Relaxed surfaces of Zr2GaCo3 (P63/mmc)

Miller indices refer to the conventional cell with roughly a = 5.0 Å, c = 8.0 Å. A slab's termination, or an adsorbate's site, needn't be the most stable one. Unless it was free, the lattice is the bulk crystal's, which may come from another functional.

A (10-12) slab (24 Co, 8 Ga and 16 Zr atoms), relaxed in PBEsol:
48
Lattice="5.0045 0 0 0 11.5628 0 0 0 26.2292" pbc="T T F"
Zr 0 3.027 7.794
Co 1.222 0.004 8.225
Co 3.782 0.004 8.225
Zr 2.502 9.049 8.337
Ga 0 7.607 8.589
Ga 2.502 1.953 8.707
Co 0 5.301 8.658
Co 0 9.886 9.177
Zr 2.502 5.96 9.268
Co 1.228 3.609 9.866
Co 3.776 3.609 9.866
Zr 0 1.119 10.141
Zr 2.502 10.991 10.388
Co 1.312 8.251 10.625
Co 3.692 8.251 10.625
Zr 0 5.849 11.115
Co 2.502 1.986 11.29
Ga 0 10.061 11.613
Ga 2.502 4.404 11.737
Co 2.502 6.779 12.138
Zr 0 3.01 12.299
Co 1.281 0.336 12.598
Co 3.723 0.336 12.598
Zr 2.502 9.328 12.929
Zr 0 7.682 13.3
Co 1.221 5.111 13.631
Co 3.784 5.111 13.631
Zr 2.502 2.437 13.93
Co 0 10.231 14.091
Ga 0 1.043 14.492
Ga 2.502 6.949 14.616
Co 0 3.461 14.939
Zr 2.502 11.161 15.115
Co 1.19 8.759 15.604
Co 3.814 8.759 15.604
Zr 0 6.019 15.841
Zr 2.502 4.328 16.088
Co 1.274 1.838 16.363
Co 3.73 1.838 16.363
Zr 0 11.05 16.962
Co 2.502 7.123 17.052
Ga 0 3.494 17.522
Co 2.502 0.146 17.571
Ga 2.502 9.403 17.64
Zr 0 7.961 17.892
Co 1.28 5.443 18.005
Co 3.724 5.443 18.005
Zr 2.502 2.42 18.435

A (10-11) slab (36 Co, 12 Ga and 24 Zr atoms), relaxed in PBEsol:
72
Lattice="5.0045 0 0 0 17.5894 0 0 0 26.3137" pbc="T T F"
Ga 0 3.551 7.574
Zr 0 16.411 7.904
Zr 2.502 7.587 8.022
Co 0 1.288 8.057
Co 2.502 10.124 8.215
Zr 2.502 2.062 8.47
Zr 0 10.855 8.586
Ga 2.502 15.402 9.131
Co 1.331 4.656 9.186
Co 3.674 4.656 9.186
Co 1.258 13.295 9.25
Co 3.747 13.295 9.25
Ga 0 6.664 9.255
Co 1.258 17.47 9.661
Co 3.747 17.47 9.661
Co 1.256 8.679 9.777
Co 3.749 8.679 9.777
Zr 0 2.369 10.282
Zr 2.502 11.135 10.363
Zr 0 15.1 10.651
Zr 2.502 6.412 10.828
Co 2.502 3.595 10.883
Co 0 12.325 10.954
Ga 2.502 1.221 11.253
Ga 0 9.998 11.368
Co 2.502 16.36 11.512
Co 0 7.574 11.639
Zr 0 4.875 11.672
Zr 2.502 13.665 11.669
Zr 0 17.582 12.186
Zr 2.502 8.851 12.37
Co 1.205 2.483 12.853
Co 3.8 2.483 12.853
Co 1.288 11.272 12.961
Co 3.717 11.272 12.961
Ga 2.502 4.523 13.157
Ga 0 13.318 13.157
Co 1.288 15.363 13.353
Co 3.717 15.363 13.353
Co 1.205 6.563 13.461
Co 3.8 6.563 13.461
Zr 2.502 0.195 13.944
Zr 0 9.054 14.128
Zr 0 4.171 14.642
Zr 2.502 12.97 14.645
Co 0 1.472 14.675
Co 2.502 10.276 14.802
Ga 0 16.638 14.945
Ga 2.502 7.825 15.061
Co 2.502 5.451 15.43
Co 0 14.311 15.359
Zr 2.502 2.634 15.486
Zr 0 11.536 15.663
Zr 0 6.677 16.031
Zr 2.502 15.5 15.951
Co 1.256 0.367 16.537
Co 3.749 0.367 16.537
Co 1.258 9.165 16.653
Co 3.747 9.165 16.653
Ga 0 2.382 17.059
Co 1.331 4.391 17.127
Co 3.674 4.391 17.127
Co 1.258 13.341 17.064
Co 3.747 13.341 17.064
Ga 2.502 11.233 17.182
Zr 0 15.78 17.727
Zr 2.502 6.984 17.844
Co 2.502 16.512 18.099
Zr 2.502 1.459 18.292
Co 0 7.758 18.256
Zr 0 10.224 18.409
Ga 0 5.495 18.74

A (0001) slab (12 Co, 4 Ga and 8 Zr atoms), relaxed in PBEsol with the first 8 atoms held:
24
Lattice="5.0045 0 0 -2.5023 4.3341 0 0 0 28.8668" pbc="T T F"
Ga 0 0 11.801
Zr 0 2.889 12.276
Co 1.292 0.746 13.714
Co 3.713 0.746 13.714
Co 2.502 2.842 13.714
Zr 0 2.889 15.153
Ga 0 0 15.627
Zr 2.502 1.445 16.102
Zr 0 2.889 7.726
Ga 0 0 7.756
Zr 2.502 1.445 8.585
Co 0 1.455 9.835
Co -1.243 3.607 9.835
Co 1.243 3.607 9.835
Zr 2.502 1.445 11.37
Co 0 1.526 17.522
Co -1.181 3.571 17.522
Co 1.181 3.571 17.522
Zr 2.502 1.445 18.958
Ga 0 0 19.368
Zr 0 2.889 20.192
Co 1.292 0.746 21.197
Co 3.713 0.746 21.197
Co 2.502 2.842 21.197

A (10-13) slab (30 Co, 10 Ga and 20 Zr atoms), relaxed in PBEsol with the first 19 atoms held:
60
Lattice="5.0045 0 0 2.5023 15.087 0 0 0 25.7847" pbc="T T F"
Co 3.713 12.965 10.969
Co 6.297 12.965 10.969
Zr 2.502 0.455 11.121
Co 5.005 4.197 11.69
Ga 2.502 7.617 11.897
Co 5.005 11.037 12.104
Zr 2.502 14.779 12.672
Co 1.292 2.268 12.825
Co 3.713 2.268 12.825
Zr 2.502 4.886 12.953
Zr 5.005 6.613 13.039
Ga 5.005 13.293 12.996
Co 3.794 9.23 13.167
Co 6.215 9.23 13.167
Zr 2.502 11.807 13.32
Co 2.502 0.462 13.888
Ga 5.005 3.882 14.095
Co 2.502 7.301 14.302
Zr 5.005 11.043 14.871
Ga 5.005 0.092 7.445
Co 2.502 3.332 8.104
Ga 2.502 5.662 8.445
Zr 5.005 7.155 8.438
Zr 5.005 14.319 8.527
Zr 2.502 12.482 8.667
Zr 5.005 4.016 8.826
Co 3.719 9.623 8.763
Co 6.29 9.623 8.763
Co 1.34 1.477 8.85
Co 3.665 1.477 8.85
Co 2.502 7.821 9.448
Ga 5.005 11.464 9.575
Co 2.502 14.719 9.89
Zr 2.502 3.524 10.51
Co 1.198 5.988 10.578
Co 3.807 5.988 10.578
Ga 5.005 1.936 10.802
Zr 5.005 8.701 10.82
Zr 2.502 10.422 10.854
Co 3.735 13.598 15.044
Co 6.274 13.598 15.044
Zr 5.005 1.076 15.149
Ga 2.502 9.568 15.149
Zr 2.502 2.805 15.175
Co 1.303 5.516 15.421
Co 3.701 5.516 15.421
Zr 5.005 8.004 15.491
Co 2.502 11.84 16.251
Ga 2.502 0.021 16.439
Co 5.005 3.686 16.542
Co 3.804 9.997 17.086
Co 6.206 9.997 17.086
Co 1.224 1.886 17.226
Co 3.78 1.886 17.226
Zr 2.502 7.458 17.157
Zr 2.502 14.067 17.261
Zr 5.005 12.153 17.495
Zr 2.502 4.342 17.562
Ga 5.005 5.852 17.55
Co 5.005 8.185 17.903

A (20-23) slab (42 Co, 14 Ga and 28 Zr atoms), relaxed in PBEsol with the first 36 atoms held:
84
Lattice="5.0045 0 0 2.5023 20.0825 0 0 0 26.9877" pbc="T T F"
Co 3.713 13.605 11.23
Co 6.297 13.605 11.23
Co 2.502 3.518 11.284
Ga 2.502 5.942 11.386
Co 2.502 8.366 11.487
Co 3.794 18.362 11.541
Co 6.215 18.362 11.541
Zr 2.502 11.091 11.968
Ga 5.005 0.22 12.211
Zr 5.005 4.645 12.179
Zr 2.502 15.878 12.244
Zr 5.005 9.432 12.455
Co 1.292 2.161 12.882
Co 3.713 2.161 12.882
Co 5.005 12.157 12.936
Ga 5.005 14.58 13.037
Co 5.005 17.004 13.139
Co 1.21 6.917 13.193
Co 3.794 6.917 13.193
Zr 5.005 19.729 13.62
Zr 2.502 13.283 13.831
Zr 2.502 4.433 13.895
Ga 2.502 8.858 13.863
Zr 2.502 18.07 14.106
Co 3.794 10.799 14.533
Co 6.215 10.799 14.533
Co 5.005 0.712 14.587
Ga 5.005 3.136 14.689
Co 5.005 5.56 14.79
Co 3.713 15.556 14.844
Co 6.297 15.556 14.844
Zr 5.005 8.285 15.271
Zr 2.502 1.839 15.482
Zr 5.005 13.072 15.547
Ga 5.005 17.497 15.514
Zr 2.502 6.626 15.758
Zr 5.005 4.249 7.694
Ga 5.005 8.99 7.988
Co 5.005 6.673 8.29
Co 5.005 11.39 8.344
Co 1.224 1.076 8.591
Co 3.78 1.076 8.591
Ga 2.502 3.111 8.732
Zr 2.502 7.404 8.807
Zr 5.005 13.876 8.876
Zr 2.502 11.915 9.036
Zr 5.005 18.787 9.031
Co 1.241 4.974 9.616
Co 3.763 4.974 9.616
Ga 2.502 17.262 9.604
Co 2.502 14.834 9.651
Co 2.502 19.663 9.832
Co 1.299 9.698 9.921
Co 3.706 9.698 9.921
Zr 5.005 2.533 10.243
Zr 5.005 7.274 10.621
Ga 5.005 11.655 10.623
Zr 5.005 16.156 10.605
Zr 2.502 0.9 10.835
Co 2.502 9.374 16.2
Co 3.704 19.484 16.218
Co 6.305 19.484 16.218
Ga 2.502 11.738 16.319
Co 1.27 4.211 16.439
Co 3.735 4.211 16.439
Co 2.502 14.134 16.445
Zr 2.502 16.759 16.87
Zr 5.005 10.437 17.066
Zr 5.005 1.923 17.303
Ga 5.005 6.055 17.332
Zr 5.005 15.092 17.628
Co 1.248 8.07 17.708
Co 3.757 8.07 17.708
Co 2.502 2.69 17.845
Co 5.005 18.104 17.903
Co 3.846 12.628 18.041
Co 6.163 12.628 18.041
Ga 2.502 0.381 18.131
Zr 2.502 5.132 18.385
Zr 2.502 19.081 18.55
Zr 2.502 10.134 18.695
Ga 2.502 14.473 18.952
Co 3.717 16.622 19.087
Co 6.292 16.622 19.087

A (11-22) slab (30 Co, 10 Ga and 20 Zr atoms), relaxed in PBEsol:
60
Lattice="8.6681 0 0 0 9.1437 0 0 0 25.471" pbc="T T F"
Co 1.484 4.71 7.949
Zr 5.771 5.63 8.296
Zr 7.206 1.595 8.351
Ga 4.346 1.865 8.415
Ga 8.614 6.515 8.406
Co 3.576 4.164 8.614
Co 7.97 4.177 8.706
Co 0.868 8.804 8.674
Zr 1.477 2.207 8.772
Zr 2.867 6.806 8.805
Co 5.022 8.743 8.792
Co 5.824 3.387 9.612
Co 7.131 8.03 9.552
Zr 2.88 0.074 10.373
Zr 1.45 4.659 10.406
Ga 8.63 0.478 10.641
Co 3.583 2.685 10.633
Co 7.93 2.745 10.613
Co 5.129 7.252 10.561
Ga 4.33 5.02 10.68
Co 0.715 7.291 10.662
Zr 5.759 0.891 10.889
Zr 7.229 5.49 10.897
Co 2.843 6.668 11.647
Co 1.491 2.078 11.672
Zr 5.79 3.295 12.464
Zr 7.218 7.863 12.48
Co 3.582 1.405 12.69
Ga 0 3.666 12.736
Co 0.754 5.998 12.708
Ga 4.334 8.237 12.736
Co 7.915 1.333 12.763
Co 5.086 5.927 12.781
Zr 2.878 4.036 13.007
Zr 1.45 8.612 12.991
Co 5.825 0.663 13.825
Co 7.177 5.253 13.799
Zr 1.439 1.841 14.574
Zr 2.91 6.44 14.582
Co 7.953 0.04 14.809
Ga 4.338 2.312 14.791
Co 5.085 4.646 14.838
Ga 0.038 6.853 14.83
Co 3.539 0.079 14.91
Co 0.738 4.587 14.858
Zr 7.218 2.672 15.065
Zr 5.788 7.257 15.098
Co 2.844 3.944 15.859
Co 1.537 8.445 15.919
Zr 5.801 0.525 16.666
Zr 7.191 5.124 16.699
Co 3.646 7.732 16.679
Co 0.698 3.154 16.765
Co 7.8 7.67 16.797
Co 5.092 3.167 16.857
Ga 0.054 0.816 17.065
Ga 4.322 5.467 17.056
Zr 1.462 5.736 17.12
Zr 2.897 1.701 17.176
Co 7.184 2.621 17.522

A (11-23) slab (36 Co, 12 Ga and 24 Zr atoms), relaxed in PBEsol with the first 29 atoms held:
72
Lattice="8.6681 0 0 4.3341 10.7198 0 0 0 25.6887" pbc="T T F"
Zr 7.223 4.05 10.958
Co 5.08 5.981 11.043
Co 1.492 0.593 11.073
Co 9.414 5.924 11.102
Zr 11.557 7.856 11.187
Ga 8.668 8.195 11.519
Zr 5.779 8.533 11.852
Co 7.922 10.465 11.937
Co 2.842 5.076 11.966
Co 12.256 10.408 11.995
Zr 5.779 1.62 12.08
Ga 8.668 1.958 12.412
Zr 2.889 2.297 12.745
Co 9.414 4.229 12.83
Co 5.08 4.172 12.888
Co 10.16 9.56 12.859
Zr 7.223 6.103 12.973
Ga 4.334 6.442 13.305
Zr 10.113 6.781 13.638
Co 3.588 8.713 13.723
Co 7.176 3.324 13.752
Co 7.922 8.656 13.781
Zr 5.779 10.587 13.866
Ga 4.334 0.206 14.199
Zr 7.223 0.545 14.531
Co 5.08 2.477 14.616
Co 5.826 7.808 14.645
Co 9.414 2.419 14.674
Zr 2.889 4.351 14.759
Zr 7.172 1.073 7.774
Ga 4.327 0.992 7.862
Co 10.152 3.885 7.919
Co 9.646 9.541 7.924
Zr 1.605 1.339 8.452
Co 3.582 3.239 8.46
Zr 5.763 4.904 8.48
Co 7.969 3.296 8.578
Ga 8.612 5.596 8.674
Co 11.542 8.413 8.681
Zr 2.822 5.842 9.06
Co 5.792 2.354 9.306
Co 9.483 7.689 9.329
Zr 7.31 9.282 9.255
Co 5.051 7.606 9.435
Ga 4.418 9.941 9.596
Co 7.951 1.431 10.136
Zr 10.106 10.365 10.077
Co 3.56 1.422 10.186
Co 7.165 6.737 10.185
Zr 1.448 3.47 10.36
Ga 4.326 3.731 10.646
Ga 8.665 4.654 15.063
Zr 5.777 4.892 15.366
Co 2.84 1.65 15.524
Co 7.904 6.964 15.511
Co 3.579 6.998 15.579
Zr 10.099 8.758 15.639
Ga 4.427 9.189 16.129
Co 0.71 0.81 16.322
Co 5.144 0.721 16.395
Co 10.109 5.985 16.44
Zr 7.309 9.847 16.487
Zr 7.214 2.578 16.656
Co 7.213 0.015 17.033
Ga 4.326 2.829 17.022
Co 3.657 5.077 17.071
Zr 1.479 3.297 17.187
Co 7.867 5.115 17.202
Zr 5.96 7.02 17.162
Ga 8.653 7.4 17.842
Co 9.675 9.566 17.789
Zr 11.505 7.325 17.919

A (10-13) slab (60 Co, 20 Ga and 40 Zr atoms), relaxed in PBEsol:
120
Lattice="10.0091 0 0 2.5023 15.087 0 0 0 25.9918" pbc="T T F"
Ga 10.009 0.139 7.451
Co 2.505 3.311 8.112
Co 7.503 3.307 8.111
Ga 2.501 5.636 8.421
Ga 7.509 5.629 8.42
Zr 5.009 7.137 8.409
Zr 10.005 7.137 8.413
Zr 5.012 14.397 8.598
Zr 10.001 14.397 8.597
Co 3.719 9.618 8.724
Co 6.281 9.6 8.735
Co 8.732 9.599 8.734
Co 11.297 9.618 8.725
Zr 2.502 12.536 8.658
Zr 7.507 12.524 8.731
Zr 10.009 3.991 8.824
Co 1.348 1.487 8.889
Co 8.662 1.486 8.89
Zr 5.006 4.009 8.855
Co 3.707 1.53 8.992
Co 6.303 1.528 8.993
Co 2.504 7.806 9.397
Co 7.506 7.794 9.402
Ga 5.002 11.477 9.507
Ga 10.011 11.476 9.506
Co 7.506 14.757 9.773
Co 2.503 14.739 9.899
Zr 2.503 3.526 10.545
Zr 7.507 3.525 10.548
Co 1.19 5.958 10.537
Co 3.811 5.954 10.543
Co 6.2 5.954 10.545
Co 8.817 5.959 10.541
Ga 10.01 1.929 10.837
Zr 5.003 8.712 10.782
Zr 10.011 8.715 10.783
Zr 2.502 10.435 10.81
Zr 7.506 10.421 10.814
Ga 5.004 1.932 10.915
Co 3.739 12.984 10.939
Co 6.268 12.987 10.941
Co 8.745 12.987 10.94
Co 11.274 12.984 10.939
Zr 2.503 0.509 11.238
Zr 7.506 0.509 11.238
Co 5.005 4.191 11.728
Co 10.009 4.18 11.71
Ga 2.5 7.566 11.81
Ga 7.509 7.571 11.822
Co 5.008 11.076 12.033
Co 10.006 11.076 12.033
Zr 7.507 14.742 12.696
Zr 2.502 14.758 12.702
Co 1.259 2.274 12.879
Co 3.737 2.275 12.914
Co 6.272 2.275 12.913
Co 8.75 2.274 12.878
Zr 2.503 4.902 13.021
Zr 7.506 4.91 13.022
Zr 5.004 6.597 12.971
Zr 10.01 6.588 12.97
Ga 5.005 13.293 12.996
Ga 10.009 13.293 12.996
Co 3.769 9.224 13.078
Co 6.248 9.225 13.113
Co 8.766 9.225 13.114
Co 11.244 9.224 13.079
Zr 2.502 11.843 13.296
Zr 7.507 11.827 13.29
Co 2.499 0.423 13.959
Co 7.51 0.422 13.958
Ga 5.006 3.932 14.181
Ga 10.007 3.927 14.17
Co 2.502 7.307 14.264
Co 7.507 7.318 14.282
Zr 5.004 10.989 14.753
Zr 10.01 10.989 14.754
Ga 2.503 9.567 15.077
Co 3.741 13.598 15.051
Co 6.27 13.601 15.052
Co 8.744 13.601 15.053
Co 11.273 13.598 15.052
Zr 5.004 1.063 15.182
Zr 10.01 1.077 15.178
Zr 2.504 2.786 15.21
Zr 7.505 2.783 15.209
Ga 7.506 9.569 15.154
Co 1.307 5.544 15.446
Co 3.696 5.545 15.449
Zr 5.004 7.972 15.447
Zr 10.009 7.974 15.444
Co 6.316 5.54 15.454
Co 8.699 5.54 15.451
Co 7.506 11.847 16.093
Co 2.503 11.828 16.219
Ga 2.505 0.021 16.485
Ga 7.504 0.022 16.485
Co 5.002 3.692 16.595
Co 10.01 3.705 16.59
Co 3.8 9.969 17
Co 11.213 9.97 16.998
Zr 2.501 7.49 17.137
Co 6.159 10.011 17.103
Co 8.854 10.012 17.102
Zr 7.507 7.507 17.168
Co 1.226 1.899 17.257
Co 3.788 1.881 17.268
Co 6.219 1.88 17.267
Co 8.784 1.899 17.258
Zr 7.507 14.049 17.334
Zr 2.502 14.061 17.261
Zr 4.997 12.188 17.394
Zr 10.017 12.189 17.395
Zr 2.498 4.361 17.583
Zr 7.51 4.361 17.579
Ga 5.006 5.862 17.571
Ga 10.007 5.87 17.572
Co 5.001 8.187 17.88
Co 10.013 8.191 17.88
Ga 7.507 11.359 18.54
